Relaxed structures: P-62m Pd2Si(0001) on P21/c TlAsS2(10-1)

4 cells of Pd2Si(0001) on 1 of TlAsS2(10-1), with [10-10] along [010]; the film is strained by +1.4% and −4.8% in the plane and +3.3% along its normal. The learned potential PET-MAD placed the film on the substrate, for up to three pairs of terminations. DFT then relaxed up to 6 Å on each side of the interface, with the rest of the substrate held and the rest of the film rigid, and the same atoms of each slab alone.

The interface (28 As, 96 Pd, 56 S, 48 Si and 28 Tl atoms), relaxed in r2SCAN+rVV10:
256
Lattice="11.3571 0 0 0 12.3119 0 0 0 50.4" pbc="T T F"
Tl 4.818 6.958 7.429
S 1.908 7 7.702
As 1.683 8.998 8.488
S 4.824 9.643 8.586
S 7.923 7.109 8.81
S 10.725 9.087 8.782
As 10.233 6.843 8.883
Tl 7.653 10.417 9.026
Tl 0.798 12.222 10.364
S 3.654 0.154 10.649
Tl 2.009 5.393 10.571
S 5.079 6.838 10.641
As 4.485 9.107 10.686
S 2.217 8.746 10.768
S 10.553 6.452 11.033
As 7.378 6.954 11.021
As 3.844 2.137 11.491
S 0.63 2.69 11.543
S 7.595 9.041 11.685
S 8.955 0.315 11.795
S 6.135 2.24 11.768
Tl 9.139 3.665 11.912
As 6.662 12.301 11.86
Tl 10.58 9.249 11.99
Tl 5.019 5.257 13.418
Tl 3.539 10.836 13.551
S 3.276 1.838 13.746
As 1.015 2.234 13.659
S 2.093 5.471 13.655
S 0.424 12.291 13.653
As 9.478 0.111 14.025
S 6.318 11.87 13.989
As 1.879 7.515 14.382
S 5.039 8.067 14.418
S 8.087 5.73 14.736
S 10.925 7.583 14.724
S 9.232 2.152 14.756
As 10.365 5.326 14.806
Tl 7.809 9.155 14.852
Tl 6.303 2.368 15
Tl 0.624 10.651 16.364
Tl 2.131 3.864 16.513
S 5.246 5.436 16.641
S 2.408 7.288 16.629
As 4.686 7.693 16.559
S 3.554 10.867 16.609
S 10.718 4.952 16.947
As 7.557 5.504 16.983
As 3.8 0.596 17.34
S 0.639 1.149 17.375
S 6.111 0.665 17.681
S 7.803 7.546 17.713
S 8.949 11.124 17.693
Tl 9.226 2.237 17.809
As 6.671 10.719 17.764
Tl 10.733 7.761 17.958
Tl 5.054 3.733 19.322
As 0.992 0.774 19.516
Tl 3.548 9.257 19.471
S 3.27 0.37 19.587
S 2.125 3.948 19.567
S 0.432 10.829 19.599
S 6.318 10.345 19.904
As 9.478 10.898 19.94
As 1.879 5.99 20.297
S 5.039 6.542 20.333
S 10.925 6.058 20.639
S 9.232 0.627 20.671
As 10.365 3.801 20.721
S 8.087 4.205 20.651
Tl 7.809 7.63 20.767
Tl 6.303 0.842 20.915
Tl 0.624 9.126 22.279
Tl 2.131 2.338 22.428
S 2.408 5.763 22.544
As 4.686 6.168 22.474
S 3.554 9.341 22.524
S 5.246 3.911 22.556
S 10.718 3.427 22.862
As 7.557 3.979 22.898
As 3.8 11.383 23.255
S 0.639 11.935 23.29
S 8.908 9.577 23.408
As 6.621 9.287 23.499
Tl 9.244 0.503 23.594
S 7.778 6.03 23.632
S 6.091 11.527 23.584
Tl 10.68 6.186 24.025
Tl 3.402 7.745 25.323
As 0.976 11.461 25.42
Tl 4.966 2.261 25.478
S 0.317 9.228 25.494
S 3.284 11.183 25.512
S 6.181 8.837 25.619
As 9.439 9.573 25.683
S 8.402 1.391 26.437
As 1.573 4.372 26.393
S 2.2 2.323 26.604
S 4.798 5.086 26.598
Tl 7.508 6.454 26.6
As 10.655 1.836 26.721
S 10.621 4.13 26.652
S 5.496 0.998 28.137
Tl 5.353 10.349 28.103
Tl 10.365 7.344 28.161
Tl 1.461 10.745 28.338
As 7.575 1.655 28.499
S 7.517 3.965 28.521
S 9.732 10.284 28.516
S 1.931 5.426 28.576
As 4.393 5.283 28.765
S 10.913 1.638 29.033
Pd 2.847 3.978 30.325
Si 8.642 4.735 30.297
Si 8.697 10.891 30.293
Pd 0.982 0.259 30.427
Pd 4.996 0.434 30.441
Pd 8.953 1.004 30.374
Si 2.931 1.612 30.371
Pd 5.999 3.967 30.418
Pd 0.883 6.747 30.413
Pd 5.256 6.917 30.381
Si 3.065 7.918 30.448
Pd 10.797 3.556 30.523
Pd 8.628 7.132 30.49
Pd 11.061 9.648 30.512
Pd 3.086 10.278 30.527
Pd 6.472 9.796 30.562
Si 6.602 1.822 32.005
Pd 8.521 3.168 32.149
Si 1.072 4.811 32.116
Si 6.795 7.942 32.127
Si 10.613 7.886 32.145
Pd 7.254 11.908 32.131
Pd 1.44 2.488 32.216
Pd 4.377 2.572 32.207
Pd 7.178 5.635 32.237
Pd 10.178 5.596 32.182
Pd 3.029 6.204 32.191
Pd 8.721 9.358 32.168
Si 4.984 11.018 32.208
Pd 10.219 11.764 32.213
Pd 3.006 0.083 32.302
Si 10.504 1.787 32.325
Pd 1.544 8.655 32.277
Pd 4.505 8.706 32.305
Si 1.114 10.947 32.288
Si 4.918 4.853 32.394
Pd 0.767 0.456 34.034
Pd 5.247 0.488 33.997
Pd 8.708 1.098 34.014
Si 2.981 1.737 34.024
Pd 6.429 3.542 34.014
Pd 10.868 3.566 34.009
Pd 2.933 4.16 34.023
Si 8.666 4.807 33.989
Pd 0.785 6.574 34.004
Pd 5.234 6.649 34.049
Pd 8.72 7.241 33.987
Si 3.001 7.851 34.019
Pd 10.888 9.669 34.008
Pd 6.49 9.752 33.985
Si 8.682 10.975 33.982
Pd 2.989 10.3 34.055
Pd 2.994 0.11 35.799
Si 6.756 1.765 35.799
Si 10.59 1.765 35.797
Pd 1.51 2.536 35.799
Pd 4.482 2.542 35.798
Pd 8.673 3.188 35.799
Si 1.077 4.843 35.799
Si 4.912 4.843 35.797
Pd 7.189 5.614 35.799
Pd 10.161 5.62 35.798
Pd 2.994 6.266 35.799
Si 6.756 7.921 35.799
Si 10.59 7.921 35.797
Pd 1.51 8.692 35.799
Pd 4.482 8.698 35.798
Pd 8.673 9.344 35.799
Si 1.077 10.999 35.799
Si 4.912 10.999 35.797
Pd 7.189 11.77 35.799
Pd 10.161 11.776 35.798
Pd 0.759 0.485 37.602
Pd 5.232 0.471 37.601
Pd 8.653 1.09 37.602
Si 2.997 1.73 37.602
Pd 10.911 3.549 37.601
Pd 6.438 3.563 37.602
Pd 2.975 4.168 37.602
Si 8.675 4.808 37.602
Pd 0.759 6.641 37.602
Pd 5.232 6.627 37.601
Pd 8.653 7.246 37.602
Si 2.997 7.886 37.602
Pd 6.438 9.72 37.602
Pd 10.911 9.705 37.601
Pd 2.975 10.324 37.602
Si 8.675 10.964 37.602
Si 6.756 1.761 39.331
Si 10.594 1.756 39.331
Si 1.077 4.839 39.331
Si 4.915 4.834 39.331
Si 6.756 7.917 39.331
Si 10.594 7.912 39.331
Si 1.077 10.995 39.331
Si 4.915 10.99 39.331
Pd 2.998 0.102 39.406
Pd 1.515 2.536 39.398
Pd 4.476 2.536 39.39
Pd 8.677 3.18 39.406
Pd 7.194 5.614 39.398
Pd 10.154 5.614 39.39
Pd 2.998 6.258 39.406
Pd 1.515 8.692 39.398
Pd 4.476 8.692 39.39
Pd 8.677 9.336 39.406
Pd 7.194 11.77 39.398
Pd 10.154 11.77 39.39
Pd 0.772 0.492 41.161
Pd 5.215 0.489 41.163
Pd 8.675 1.039 41.199
Pd 6.451 3.57 41.161
Pd 10.894 3.567 41.163
Pd 2.996 4.117 41.199
Pd 0.772 6.648 41.161
Pd 5.215 6.645 41.163
Pd 8.675 7.195 41.199
Pd 6.451 9.726 41.161
Pd 10.894 9.723 41.163
Pd 2.996 10.273 41.199
Si 2.997 1.696 41.262
Si 8.675 4.774 41.262
Si 2.997 7.852 41.262
Si 8.675 10.93 41.262
Si 6.77 1.727 42.704
Si 10.576 1.725 42.711
Si 1.092 4.805 42.704
Si 4.897 4.803 42.711
Si 6.77 7.883 42.704
Si 10.576 7.881 42.711
Si 1.092 10.961 42.704
Si 4.897 10.959 42.711
Pd 2.994 0.035 42.981
Pd 1.452 2.514 42.968
Pd 4.537 2.514 42.971
Pd 8.672 3.113 42.981
Pd 7.13 5.592 42.968
Pd 10.216 5.591 42.971
Pd 2.994 6.191 42.981
Pd 1.452 8.67 42.968
Pd 4.537 8.669 42.971
Pd 8.672 9.269 42.981
Pd 7.13 11.748 42.968
Pd 10.216 11.748 42.971

The slab of P21/c TlAsS2(10-1) alone (28 As, 56 S and 28 Tl atoms), relaxed in r2SCAN+rVV10:
112
Lattice="11.3571 0 0 0 12.3119 0 0 0 35.84" pbc="T T F"
Tl 4.818 6.958 6.707
S 1.908 7 6.98
As 1.683 8.998 7.767
S 4.824 9.643 7.864
S 7.923 7.109 8.089
S 10.725 9.087 8.061
As 10.233 6.843 8.162
Tl 7.653 10.417 8.304
Tl 0.798 12.222 9.642
Tl 2.009 5.393 9.849
S 3.654 0.154 9.927
S 5.079 6.838 9.92
S 2.217 8.746 10.046
As 4.485 9.107 9.964
S 10.553 6.452 10.312
As 7.378 6.954 10.3
As 3.844 2.137 10.77
S 0.63 2.69 10.821
S 6.135 2.24 11.046
S 7.595 9.041 10.964
S 8.955 0.315 11.073
As 6.662 12.301 11.139
Tl 9.139 3.665 11.191
Tl 10.58 9.249 11.269
Tl 5.019 5.257 12.696
Tl 3.539 10.836 12.83
As 1.015 2.234 12.938
S 2.093 5.471 12.933
S 0.424 12.291 12.932
S 3.276 1.838 13.024
As 9.478 0.111 13.304
S 6.318 11.87 13.268
As 1.879 7.515 13.661
S 5.039 8.067 13.697
S 9.232 2.152 14.034
S 8.087 5.73 14.015
S 10.925 7.583 14.002
As 10.365 5.326 14.085
Tl 7.809 9.155 14.13
Tl 6.303 2.368 14.279
Tl 0.624 10.651 15.643
Tl 2.131 3.864 15.792
As 4.686 7.693 15.837
S 5.246 5.436 15.92
S 2.408 7.288 15.908
S 3.554 10.867 15.888
S 10.718 4.952 16.226
As 7.557 5.504 16.261
As 3.8 0.596 16.618
S 0.639 1.149 16.654
S 6.111 0.665 16.96
S 7.803 7.546 16.992
As 6.671 10.719 17.042
S 8.949 11.124 16.972
Tl 9.226 2.237 17.088
Tl 10.733 7.761 17.236
Tl 5.054 3.733 18.601
Tl 3.548 9.257 18.749
As 0.992 0.774 18.795
S 2.125 3.948 18.845
S 3.27 0.37 18.865
S 0.432 10.829 18.877
S 6.318 10.345 19.183
As 9.478 10.898 19.219
As 1.879 5.99 19.576
S 5.039 6.542 19.612
S 9.232 0.627 19.949
S 8.087 4.205 19.929
S 10.925 6.058 19.917
As 10.365 3.801 20
Tl 7.809 7.63 20.045
Tl 6.303 0.842 20.194
Tl 0.624 9.126 21.558
Tl 2.131 2.338 21.707
S 5.246 3.911 21.835
S 2.408 5.763 21.823
As 4.686 6.168 21.752
S 3.554 9.341 21.803
S 10.718 3.427 22.14
As 7.557 3.979 22.176
As 3.8 11.383 22.533
S 0.639 11.935 22.569
S 8.955 9.639 22.836
S 7.779 6.021 22.919
As 6.686 9.237 22.93
S 6.108 11.496 22.899
Tl 9.234 0.678 23.016
Tl 10.689 6.25 23.145
Tl 4.923 2.238 24.547
Tl 3.473 7.828 24.576
As 0.977 11.518 24.705
S 1.953 2.46 24.809
S 0.453 9.272 24.791
S 3.275 11.192 24.775
S 6.311 8.816 25.054
As 9.502 9.37 25.098
As 1.715 4.543 25.491
S 4.901 5.065 25.48
S 7.92 2.746 25.781
As 10.191 2.372 25.866
S 10.774 4.647 25.891
Tl 7.671 6.084 25.947
S 9.306 11.363 25.922
Tl 6.467 11.648 26.1
Tl 2.006 1.081 27.453
As 4.568 4.676 27.63
S 2.264 4.369 27.705
S 5.064 2.437 27.75
S 10.537 1.843 27.961
As 7.383 2.522 28.066
S 7.622 4.528 28.824
Tl 10.509 4.543 29.097

The strained slab of P-62m Pd2Si(0001) alone (96 Pd and 48 Si atoms), relaxed in r2SCAN+rVV10:
144
Lattice="11.3571 0 0 0 12.3119 0 0 0 25.6" pbc="T T F"
Si 2.995 1.713 6.515
Si 8.679 4.788 6.515
Si 2.998 7.872 6.514
Si 8.677 10.952 6.514
Pd 0.825 0.54 6.633
Pd 5.172 0.552 6.63
Pd 8.675 1.042 6.633
Pd 6.51 3.614 6.629
Pd 10.852 3.625 6.632
Pd 2.987 4.115 6.629
Pd 0.83 6.695 6.628
Pd 5.174 6.713 6.627
Pd 8.669 7.191 6.628
Pd 6.505 9.776 6.63
Pd 10.854 9.792 6.627
Pd 2.992 10.274 6.631
Si 10.597 1.772 8.145
Si 4.919 4.85 8.126
Si 6.756 7.927 8.149
Si 10.597 7.929 8.124
Si 4.919 11.007 8.136
Si 6.756 1.772 8.154
Si 1.077 4.85 8.152
Si 1.078 11.005 8.153
Pd 3.001 0.1 8.344
Pd 8.679 3.178 8.347
Pd 7.175 5.633 8.35
Pd 3.003 6.255 8.341
Pd 8.681 9.333 8.338
Pd 1.499 2.557 8.355
Pd 4.494 2.564 8.354
Pd 10.172 5.642 8.354
Pd 1.497 8.711 8.351
Pd 4.493 8.719 8.356
Pd 7.178 11.791 8.351
Pd 10.172 11.795 8.358
Pd 0.789 0.432 10.133
Pd 5.208 0.434 10.134
Pd 8.664 1.08 10.147
Si 2.999 1.723 10.113
Pd 6.467 3.508 10.133
Pd 10.888 3.515 10.135
Pd 2.985 4.16 10.147
Si 8.675 4.803 10.113
Pd 0.791 6.583 10.132
Pd 5.208 6.589 10.134
Pd 8.657 7.238 10.145
Si 2.997 7.877 10.112
Pd 6.469 9.663 10.131
Pd 10.885 9.663 10.134
Pd 2.981 10.314 10.146
Si 8.676 10.954 10.112
Pd 2.995 0.097 11.907
Si 6.757 1.752 11.908
Si 10.592 1.752 11.906
Pd 1.512 2.523 11.908
Pd 4.483 2.529 11.906
Pd 8.674 3.175 11.907
Si 1.078 4.83 11.908
Si 4.913 4.83 11.906
Pd 7.19 5.601 11.908
Pd 10.162 5.607 11.906
Pd 2.995 6.253 11.907
Si 6.757 7.908 11.908
Si 10.592 7.908 11.906
Pd 1.512 8.679 11.908
Pd 4.483 8.685 11.906
Pd 8.674 9.331 11.907
Si 1.078 10.986 11.908
Si 4.913 10.986 11.906
Pd 7.19 11.757 11.908
Pd 10.162 11.763 11.906
Pd 0.761 0.472 13.711
Pd 5.233 0.458 13.71
Pd 8.655 1.077 13.71
Si 2.998 1.717 13.711
Pd 10.912 3.536 13.71
Pd 6.439 3.55 13.711
Pd 2.976 4.155 13.71
Si 8.677 4.795 13.711
Pd 0.761 6.628 13.711
Pd 5.233 6.614 13.71
Pd 8.655 7.233 13.71
Si 2.998 7.873 13.711
Pd 6.439 9.707 13.711
Pd 10.912 9.692 13.71
Pd 2.976 10.311 13.71
Si 8.677 10.951 13.711
Si 6.757 1.748 15.44
Si 10.595 1.744 15.44
Si 1.078 4.826 15.44
Si 4.917 4.821 15.44
Si 6.757 7.904 15.44
Si 10.595 7.899 15.44
Si 1.078 10.982 15.44
Si 4.917 10.977 15.44
Pd 2.999 0.089 15.515
Pd 1.516 2.523 15.506
Pd 4.477 2.523 15.498
Pd 8.678 3.167 15.515
Pd 7.195 5.601 15.506
Pd 10.156 5.601 15.498
Pd 2.999 6.245 15.515
Pd 1.516 8.679 15.506
Pd 4.477 8.679 15.498
Pd 8.678 9.323 15.515
Pd 7.195 11.757 15.506
Pd 10.156 11.757 15.498
Pd 0.774 0.479 17.269
Pd 5.217 0.476 17.272
Pd 8.676 1.026 17.308
Pd 6.452 3.557 17.269
Pd 10.895 3.554 17.272
Pd 2.998 4.104 17.308
Pd 0.774 6.635 17.269
Pd 5.217 6.633 17.272
Pd 8.676 7.182 17.308
Pd 6.452 9.713 17.269
Pd 10.895 9.71 17.272
Pd 2.998 10.26 17.308
Si 2.998 1.683 17.37
Si 8.676 4.761 17.37
Si 2.998 7.839 17.37
Si 8.676 10.917 17.37
Si 6.772 1.714 18.813
Si 10.577 1.712 18.82
Si 1.093 4.792 18.813
Si 4.899 4.79 18.82
Si 6.772 7.87 18.813
Si 10.577 7.868 18.82
Si 1.093 10.948 18.813
Si 4.899 10.946 18.82
Pd 2.995 0.022 19.089
Pd 1.453 2.501 19.077
Pd 4.539 2.501 19.08
Pd 8.673 3.1 19.089
Pd 7.131 5.579 19.077
Pd 10.217 5.578 19.08
Pd 2.995 6.178 19.089
Pd 1.453 8.657 19.077
Pd 4.539 8.656 19.08
Pd 8.673 9.256 19.089
Pd 7.131 11.735 19.077
Pd 10.217 11.735 19.08

The interface (28 As, 96 Pd, 56 S, 48 Si and 28 Tl atoms), relaxed in r2SCAN+rVV10:
256
Lattice="11.3571 0 0 0 12.3119 0 0 0 50.4" pbc="T T F"
Tl 4.818 6.958 7.314
S 1.908 7 7.587
As 1.683 8.998 8.373
S 4.824 9.643 8.471
S 7.923 7.109 8.696
S 10.725 9.087 8.668
As 10.233 6.843 8.768
Tl 7.653 10.417 8.911
Tl 0.798 12.222 10.249
S 3.654 0.154 10.534
Tl 2.009 5.393 10.456
S 5.079 6.838 10.527
As 4.485 9.107 10.571
S 2.217 8.746 10.653
S 10.553 6.452 10.918
As 7.378 6.954 10.906
As 3.844 2.137 11.376
S 0.63 2.69 11.428
S 7.595 9.041 11.57
S 8.955 0.315 11.68
S 6.135 2.24 11.653
As 6.662 12.301 11.746
Tl 9.139 3.665 11.798
Tl 10.58 9.249 11.875
Tl 5.019 5.257 13.303
Tl 3.539 10.836 13.437
As 1.015 2.234 13.545
S 2.093 5.471 13.54
S 0.424 12.291 13.539
S 3.276 1.838 13.631
As 9.478 0.111 13.911
S 6.318 11.87 13.875
As 1.879 7.515 14.268
S 5.039 8.067 14.303
S 9.232 2.152 14.641
S 8.087 5.73 14.621
S 10.925 7.583 14.609
As 10.365 5.326 14.692
Tl 7.809 9.155 14.737
Tl 6.303 2.368 14.886
Tl 0.624 10.651 16.25
Tl 2.131 3.864 16.399
As 4.686 7.693 16.444
S 5.246 5.436 16.527
S 2.408 7.288 16.515
S 3.554 10.867 16.495
S 10.718 4.952 16.832
As 7.557 5.504 16.868
As 3.8 0.596 17.225
S 0.639 1.149 17.261
S 6.111 0.665 17.566
S 7.803 7.546 17.599
As 6.671 10.719 17.649
S 8.949 11.124 17.579
Tl 9.226 2.237 17.695
Tl 10.733 7.761 17.843
Tl 5.054 3.733 19.207
As 0.992 0.774 19.402
Tl 3.548 9.257 19.356
S 3.27 0.37 19.472
S 2.125 3.948 19.452
S 0.432 10.829 19.484
S 6.318 10.345 19.79
As 9.478 10.898 19.826
As 1.879 5.99 20.183
S 5.039 6.542 20.218
S 8.087 4.205 20.536
S 10.925 6.058 20.524
S 9.232 0.627 20.556
As 10.365 3.801 20.607
Tl 7.809 7.63 20.652
Tl 6.303 0.842 20.801
Tl 0.624 9.126 22.165
Tl 2.131 2.338 22.314
S 5.246 3.911 22.442
S 2.408 5.763 22.429
As 4.686 6.168 22.359
S 3.554 9.341 22.409
S 10.718 3.427 22.747
As 7.557 3.979 22.783
As 3.8 11.383 23.14
S 0.639 11.935 23.176
S 7.741 6.074 23.421
Tl 9.194 0.733 23.573
Tl 10.631 6.391 23.635
S 6.038 11.53 23.725
As 6.738 9.302 23.887
S 8.958 9.851 24.161
Tl 4.807 2.173 25.341
Tl 3.395 7.919 25.251
As 0.913 11.569 25.322
S 1.887 2.447 25.429
S 3.193 11.274 25.406
S 0.399 9.32 25.729
As 1.522 4.537 25.825
S 10.563 4.515 25.946
S 6.228 8.694 25.916
S 7.938 2.022 26.238
Tl 7.42 5.061 26.239
S 4.536 5.191 26.201
As 9.528 9.235 26.321
As 10.034 2.253 26.631
S 9.258 11.005 27.668
Tl 6.267 11.086 27.688
Tl 1.641 0.678 28.095
Tl 10.569 6.684 28.101
S 4.569 1.604 28.23
S 1.872 4.879 28.219
As 3.917 5.844 28.237
S 7.542 6.793 28.532
As 6.228 3.089 28.681
S 10.429 3.173 28.697
Pd 9.299 10.599 30.138
Pd 5.059 4.872 30.276
Pd 3.663 7.395 30.329
Pd 7.805 1.936 30.43
Si 7.351 5.768 30.404
Pd 7.752 8.257 30.433
Pd 5.173 11.09 30.435
Pd 3.611 1.249 30.485
Pd 9.332 4.352 30.488
Pd 2.065 11.121 30.455
Pd 10.897 1.833 30.56
Pd 10.836 8.031 30.552
Si 1.751 8.821 30.598
Pd 1.969 4.938 30.675
Si 7.403 11.964 30.69
Si 5.524 8.824 30.844
Si 11.166 11.858 30.758
Si 1.769 2.634 30.999
Si 5.569 2.639 30.989
Si 11.12 5.811 31.254
Pd 9.225 0.226 32.227
Si 3.683 5.8 32.203
Pd 9.01 6.451 32.218
Pd 5.915 6.858 32.214
Si 9.263 8.952 32.175
Pd 3.575 9.456 32.207
Si 3.628 11.889 32.219
Si 9.253 2.683 32.268
Pd 3.682 3.355 32.326
Pd 7.102 4.044 32.283
Pd 1.51 7.152 32.313
Pd 0.166 10.063 32.284
Pd 7.103 10.161 32.298
Pd 1.341 0.731 32.373
Pd 5.864 0.722 32.366
Pd 0.149 3.809 32.455
Pd 10.747 7.983 34.035
Pd 3.6 1.194 34.093
Pd 10.735 1.803 34.12
Pd 7.794 1.87 34.085
Pd 9.29 4.306 34.101
Pd 2.142 4.949 34.083
Pd 5.105 4.928 34.118
Pd 3.662 7.361 34.083
Pd 7.798 8.051 34.093
Pd 9.31 10.447 34.091
Pd 5.071 11.04 34.099
Pd 2.151 11.051 34.098
Si 1.69 2.625 34.221
Si 5.527 2.625 34.193
Si 7.369 5.74 34.211
Si 11.221 5.706 34.228
Si 1.7 8.769 34.212
Si 5.546 8.765 34.175
Si 11.232 11.83 34.204
Si 7.369 11.863 34.205
Pd 9.309 0.212 35.901
Pd 1.373 0.831 35.901
Pd 5.846 0.816 35.901
Si 9.286 2.65 35.902
Pd 3.63 3.29 35.901
Pd 0.167 3.894 35.901
Pd 7.051 3.909 35.901
Si 3.608 5.728 35.902
Pd 9.309 6.368 35.901
Pd 1.373 6.987 35.901
Pd 5.846 6.972 35.901
Si 9.286 8.806 35.902
Pd 3.63 9.446 35.901
Pd 0.167 10.05 35.901
Pd 7.051 10.065 35.901
Si 3.608 11.884 35.902
Pd 3.611 1.192 37.705
Pd 7.801 1.838 37.704
Pd 10.773 1.844 37.706
Si 1.693 2.615 37.704
Si 5.528 2.615 37.706
Pd 9.289 4.27 37.705
Pd 2.123 4.916 37.704
Pd 5.094 4.922 37.706
Si 7.372 5.693 37.704
Si 11.206 5.693 37.706
Pd 3.611 7.348 37.705
Pd 7.801 7.994 37.704
Pd 10.773 8 37.706
Si 1.693 8.771 37.704
Si 5.528 8.771 37.706
Pd 9.289 10.426 37.705
Pd 2.123 11.072 37.704
Pd 5.094 11.078 37.706
Si 7.372 11.849 37.704
Si 11.206 11.849 37.706
Pd 9.299 0.201 39.464
Pd 1.378 0.843 39.478
Pd 5.842 0.84 39.48
Si 9.286 2.639 39.482
Pd 3.62 3.279 39.464
Pd 0.164 3.918 39.48
Pd 7.057 3.921 39.478
Si 3.608 5.717 39.482
Pd 9.299 6.357 39.464
Pd 1.378 6.999 39.478
Pd 5.842 6.996 39.48
Si 9.286 8.795 39.482
Pd 3.62 9.435 39.464
Pd 0.164 10.074 39.48
Pd 7.057 10.077 39.478
Si 3.608 11.873 39.482
Pd 3.604 1.186 41.253
Pd 7.795 1.813 41.253
Pd 10.781 1.814 41.252
Pd 9.283 4.264 41.253
Pd 2.116 4.891 41.253
Pd 5.103 4.892 41.252
Pd 3.604 7.342 41.253
Pd 7.795 7.969 41.253
Pd 10.781 7.97 41.252
Pd 9.283 10.419 41.253
Pd 2.116 11.047 41.253
Pd 5.103 11.048 41.252
Si 5.527 2.599 41.444
Si 11.205 5.677 41.444
Si 5.527 8.755 41.444
Si 11.205 11.833 41.444
Si 1.687 2.602 41.453
Si 7.366 5.679 41.453
Si 1.687 8.757 41.453
Si 7.366 11.835 41.453
Pd 9.29 0.253 42.962
Pd 1.434 0.742 42.976
Pd 5.777 0.746 42.972
Pd 3.612 3.331 42.962
Pd 0.099 3.824 42.972
Pd 7.113 3.82 42.976
Pd 9.29 6.409 42.962
Pd 1.434 6.897 42.976
Pd 5.777 6.902 42.972
Pd 3.612 9.487 42.962
Pd 0.099 9.98 42.972
Pd 7.113 9.975 42.976
Si 9.286 2.655 43.098
Si 3.607 5.733 43.098
Si 9.286 8.811 43.098
Si 3.607 11.889 43.098

The strained slab of P-62m Pd2Si(0001) alone (96 Pd and 48 Si atoms), relaxed in r2SCAN+rVV10:
144
Lattice="11.3571 0 0 0 12.3119 0 0 0 25.6" pbc="T T F"
Pd 3.595 1.274 6.496
Pd 7.723 1.874 6.523
Pd 10.825 1.875 6.525
Pd 9.273 4.352 6.496
Pd 2.045 4.952 6.523
Pd 5.146 4.953 6.525
Pd 3.595 7.43 6.496
Pd 7.723 8.03 6.523
Pd 10.825 8.031 6.525
Pd 9.273 10.508 6.496
Pd 2.045 11.108 6.523
Pd 5.146 11.109 6.525
Si 1.697 2.663 6.782
Si 5.493 2.663 6.775
Si 7.375 5.741 6.782
Si 11.172 5.741 6.775
Si 1.697 8.819 6.782
Si 5.493 8.819 6.775
Si 7.375 11.897 6.782
Si 11.172 11.897 6.775
Si 9.273 2.696 8.228
Si 3.594 5.774 8.228
Si 9.273 8.851 8.228
Si 3.594 11.929 8.228
Pd 9.274 0.263 8.266
Pd 1.366 0.825 8.321
Pd 5.822 0.831 8.321
Pd 3.595 3.341 8.266
Pd 0.144 3.909 8.321
Pd 7.045 3.903 8.321
Pd 9.274 6.419 8.266
Pd 1.366 6.981 8.321
Pd 5.822 6.987 8.321
Pd 3.595 9.497 8.266
Pd 0.144 10.065 8.321
Pd 7.045 10.059 8.321
Pd 3.594 1.21 10.075
Pd 7.8 1.849 10.087
Pd 10.748 1.851 10.079
Pd 9.273 4.288 10.075
Pd 2.121 4.927 10.087
Pd 5.07 4.929 10.079
Pd 3.594 7.366 10.075
Pd 7.8 8.005 10.087
Pd 10.748 8.007 10.079
Pd 9.273 10.444 10.075
Pd 2.121 11.083 10.087
Pd 5.07 11.085 10.079
Si 1.673 2.629 10.191
Si 5.519 2.628 10.194
Si 7.352 5.707 10.191
Si 11.197 5.706 10.194
Si 1.673 8.785 10.191
Si 5.519 8.784 10.194
Si 7.352 11.863 10.191
Si 11.197 11.862 10.194
Pd 9.295 0.217 11.891
Pd 1.359 0.837 11.891
Pd 5.832 0.822 11.892
Si 9.273 2.656 11.892
Pd 3.616 3.295 11.891
Pd 0.153 3.9 11.892
Pd 7.038 3.914 11.891
Si 3.594 5.734 11.892
Pd 9.295 6.373 11.891
Pd 1.359 6.992 11.891
Pd 5.832 6.978 11.892
Si 9.273 8.812 11.892
Pd 3.616 9.451 11.891
Pd 0.153 10.056 11.892
Pd 7.038 10.07 11.891
Si 3.594 11.89 11.892
Pd 3.597 1.197 13.695
Pd 7.788 1.844 13.694
Pd 10.759 1.85 13.696
Si 1.679 2.621 13.694
Si 5.514 2.62 13.696
Pd 9.275 4.275 13.695
Pd 2.109 4.921 13.694
Pd 5.081 4.928 13.696
Si 7.358 5.699 13.694
Si 11.193 5.699 13.696
Pd 3.597 7.353 13.695
Pd 7.788 7.999 13.694
Pd 10.759 8.006 13.696
Si 1.679 8.777 13.694
Si 5.514 8.776 13.696
Pd 9.275 10.431 13.695
Pd 2.109 11.077 13.694
Pd 5.081 11.084 13.696
Si 7.358 11.854 13.694
Si 11.193 11.854 13.696
Pd 9.285 0.206 15.454
Pd 1.365 0.848 15.468
Pd 5.828 0.845 15.471
Si 9.273 2.645 15.472
Pd 3.607 3.284 15.454
Pd 0.15 3.923 15.471
Pd 7.043 3.926 15.468
Si 3.594 5.723 15.472
Pd 9.285 6.362 15.454
Pd 1.365 7.004 15.468
Pd 5.828 7.001 15.471
Si 9.273 8.801 15.472
Pd 3.607 9.44 15.454
Pd 0.15 10.079 15.471
Pd 7.043 10.082 15.468
Si 3.594 11.879 15.472
Pd 3.59 1.191 17.243
Pd 7.781 1.818 17.244
Pd 10.768 1.82 17.243
Pd 9.269 4.269 17.243
Pd 2.103 4.896 17.244
Pd 5.089 4.898 17.243
Pd 3.59 7.347 17.243
Pd 7.781 7.974 17.244
Pd 10.768 7.976 17.243
Pd 9.269 10.425 17.243
Pd 2.103 11.052 17.244
Pd 5.089 11.054 17.243
Si 1.673 2.607 17.444
Si 5.513 2.604 17.434
Si 7.352 5.685 17.444
Si 11.192 5.682 17.434
Si 1.673 8.763 17.444
Si 5.513 8.76 17.434
Si 7.352 11.841 17.444
Si 11.192 11.838 17.434
Pd 9.277 0.259 18.952
Pd 1.421 0.747 18.966
Pd 5.763 0.751 18.962
Pd 3.598 3.337 18.952
Pd 0.085 3.829 18.962
Pd 7.099 3.825 18.966
Pd 9.277 6.415 18.952
Pd 1.421 6.903 18.966
Pd 5.763 6.907 18.962
Pd 3.598 9.493 18.952
Pd 0.085 9.985 18.962
Pd 7.099 9.981 18.966
Si 9.272 2.66 19.088
Si 3.593 5.738 19.088
Si 9.272 8.816 19.088
Si 3.593 11.895 19.088
